Relaxed structures from a DFT study of interstitial Ir in Si (Fd-3m)

They can include metastable forms and reference structures, such as a clean host or a free molecule. Learned potentials proposed many of the starting structures, and made any amorphous part.

A periodic cell (IrSi216, charge -1), relaxed in HSE06:
217
Lattice="16.3327 0 0 0 0 16.3327 0 -16.3327 0" pbc="T T T"
Si 0.683 -15.653 0.68
Si 6.087 -15.657 0.676
Si 11.62 -15.641 0.692
Si 3.393 -12.928 0.69
Si 8.852 -12.892 0.676
Si 14.291 -12.928 0.683
Si 0.679 -10.205 0.681
Si 6.123 -10.199 0.69
Si 11.568 -10.214 0.67
Si 3.399 -7.484 0.681
Si 8.848 -7.488 0.68
Si 14.295 -7.489 0.679
Si 0.683 -4.768 0.679
Si 6.122 -4.764 0.683
Si 11.58 -4.776 0.678
Si 8.835 -2.093 0.692
Si 14.304 -2.052 0.678
Si 3.409 -2.041 0.67
Ir 8.445 -15.25 1.083
Si 4.754 -14.297 2.036
Si 15.653 -14.291 2.042
Si 2.036 -11.565 2.043
Si 7.491 -11.559 2.036
Si 12.934 -11.557 2.045
Si 10.209 -8.852 2.038
Si 4.759 -8.841 2.043
Si 15.656 -8.843 2.042
Si 2.038 -6.128 2.042
Si 7.486 -6.126 2.042
Si 12.937 -6.133 2.041
Si 4.751 -3.407 2.045
Si 10.222 -3.425 2.039
Si 15.66 -3.409 2.041
Si 2.047 -0.682 2.038
Si 12.953 -0.694 2.039
Si 10.342 -14.251 2.082
Si 7.446 -0.815 2.081
Si 8.852 -15.657 3.441
Si 3.393 -15.643 3.404
Si 14.291 -15.65 3.405
Si 0.677 -12.928 3.405
Si 6.141 -12.946 3.387
Si 3.407 -10.212 3.404
Si 8.837 -10.199 3.404
Si 14.297 -10.2 3.403
Si 0.683 -7.488 3.404
Si 6.122 -7.483 3.405
Si 11.567 -7.488 3.4
Si 3.395 -4.769 3.403
Si 8.844 -4.764 3.405
Si 14.295 -4.768 3.401
Si 0.682 -2.04 3.4
Si 11.577 -2.05 3.391
Si 11.588 -12.882 3.45
Si 6.077 -2.06 3.45
Si 10.216 -0.689 4.744
Si 2.036 -14.29 4.768
Si 7.491 -14.297 4.773
Si 12.934 -14.288 4.776
Si 4.777 -11.582 4.75
Si 15.65 -11.567 4.766
Si 10.19 -11.548 4.784
Si 2.045 -8.85 4.764
Si 7.484 -8.841 4.768
Si 12.929 -8.845 4.764
Si 4.761 -6.123 4.766
Si 10.206 -6.126 4.763
Si 15.654 -6.127 4.765
Si 2.04 -3.401 4.764
Si 7.483 -3.407 4.776
Si 12.933 -3.405 4.76
Si 4.743 -0.663 4.784
Si 15.653 -0.678 4.763
Si 0.679 -15.651 6.128
Si 11.568 -15.663 6.118
Si 6.123 -15.643 6.134
Si 3.407 -12.929 6.121
Si 8.837 -12.928 6.134
Si 14.297 -12.93 6.132
Si 0.681 -10.208 6.125
Si 6.123 -10.212 6.121
Si 11.568 -10.198 6.134
Si 3.402 -7.487 6.125
Si 8.846 -7.484 6.128
Si 14.29 -7.485 6.126
Si 0.68 -4.763 6.126
Si 6.125 -4.769 6.132
Si 11.569 -4.764 6.123
Si 3.393 -2.04 6.134
Si 8.857 -2.041 6.119
Si 14.291 -2.041 6.123
Si 4.759 -14.29 7.491
Si 10.209 -14.295 7.48
Si 15.656 -14.29 7.489
Si 2.045 -11.569 7.483
Si 7.484 -11.564 7.491
Si 12.929 -11.569 7.488
Si 4.764 -8.85 7.483
Si 10.208 -8.839 7.494
Si 15.652 -8.847 7.486
Si 2.041 -6.124 7.486
Si 7.485 -6.128 7.489
Si 12.929 -6.123 7.486
Si 4.763 -3.401 7.488
Si 10.206 -3.404 7.485
Si 15.65 -3.402 7.486
Si 2.033 -0.68 7.494
Si 7.489 -0.682 7.48
Si 12.932 -0.679 7.485
Si 3.399 -15.651 8.848
Si 8.848 -15.653 8.845
Si 14.295 -15.654 8.844
Si 0.683 -12.929 8.845
Si 6.122 -12.928 8.85
Si 11.567 -12.933 8.845
Si 3.402 -10.208 8.846
Si 8.846 -10.205 8.848
Si 14.29 -10.207 8.848
Si 0.68 -7.485 8.847
Si 6.123 -7.488 8.845
Si 3.402 -4.763 8.848
Si 8.848 -4.768 8.844
Si 14.29 -4.762 8.848
Si 6.127 -2.04 8.845
Si 11.571 -2.044 8.843
Si 11.569 -7.479 8.853
Si 0.674 -2.042 8.853
Si 2.038 -14.291 10.204
Si 7.486 -14.291 10.207
Si 12.937 -14.292 10.2
Si 4.761 -11.567 10.209
Si 10.206 -11.569 10.207
Si 15.654 -11.568 10.206
Si 2.041 -8.847 10.208
Si 7.485 -8.843 10.204
Si 12.929 -8.846 10.21
Si 4.763 -6.127 10.206
Si 10.208 -6.119 10.214
Si 15.652 -6.124 10.208
Si 2.041 -3.402 10.21
Si 7.487 -3.409 10.2
Si 12.929 -3.402 10.21
Si 4.764 -0.678 10.207
Si 10.211 -0.683 10.203
Si 15.646 -0.68 10.214
Si 0.683 -15.654 11.565
Si 11.58 -15.655 11.556
Si 6.122 -15.65 11.569
Si 3.395 -12.93 11.563
Si 8.844 -12.928 11.569
Si 14.295 -12.931 11.565
Si 0.68 -10.207 11.57
Si 6.125 -10.201 11.563
Si 11.569 -10.21 11.569
Si 3.402 -7.485 11.57
Si 8.848 -7.489 11.565
Si 14.29 -7.484 11.57
Si 0.679 -4.762 11.57
Si 6.126 -4.768 11.565
Si 11.567 -4.756 11.577
Si 8.849 -2.052 11.556
Si 3.405 -2.041 11.569
Si 14.283 -2.04 11.577
Si 4.751 -14.288 12.926
Si 10.222 -14.294 12.907
Si 15.66 -14.292 12.923
Si 2.04 -11.569 12.931
Si 7.483 -11.557 12.926
Si 12.933 -11.573 12.927
Si 4.763 -8.845 12.931
Si 10.206 -8.848 12.928
Si 15.65 -8.846 12.931
Si 2.041 -6.123 12.931
Si 7.487 -6.133 12.923
Si 12.929 -6.123 12.931
Si 4.767 -3.405 12.927
Si 10.209 -3.392 12.941
Si 15.65 -3.402 12.931
Si 2.042 -0.679 12.928
Si 7.488 -0.694 12.907
Si 12.919 -0.682 12.941
Si 8.835 -15.641 14.24
Si 3.409 -15.663 14.292
Si 14.304 -15.655 14.28
Si 0.682 -12.933 14.293
Si 6.077 -12.882 14.272
Si 11.577 -12.942 14.283
Si 3.393 -10.198 14.292
Si 8.857 -10.214 14.292
Si 14.291 -10.21 14.291
Si 0.674 -7.479 14.291
Si 6.127 -7.488 14.293
Si 11.571 -7.489 14.289
Si 3.405 -4.764 14.291
Si 8.849 -4.777 14.28
Si 14.283 -4.756 14.293
Si 0.684 -2.044 14.289
Si 6.136 -2.05 14.283
Si 11.535 -2.008 14.325
Si 7.446 -14.251 15.518
Si 12.953 -14.294 15.638
Si 10.216 -11.589 15.644
Si 10.211 -6.13 15.649
Si 7.488 -3.425 15.638
Si 4.783 -0.688 15.644
Si 15.657 -0.683 15.649
Si 2.047 -14.295 15.651
Si 15.653 -11.569 15.654
Si 4.743 -11.548 15.67
Si 7.489 -8.852 15.651
Si 2.033 -8.839 15.652
Si 12.932 -8.847 15.653
Si 4.764 -6.126 15.654
Si 15.646 -6.119 15.652
Si 2.042 -3.404 15.654
Si 12.919 -3.392 15.651
Si 10.156 -0.628 15.704
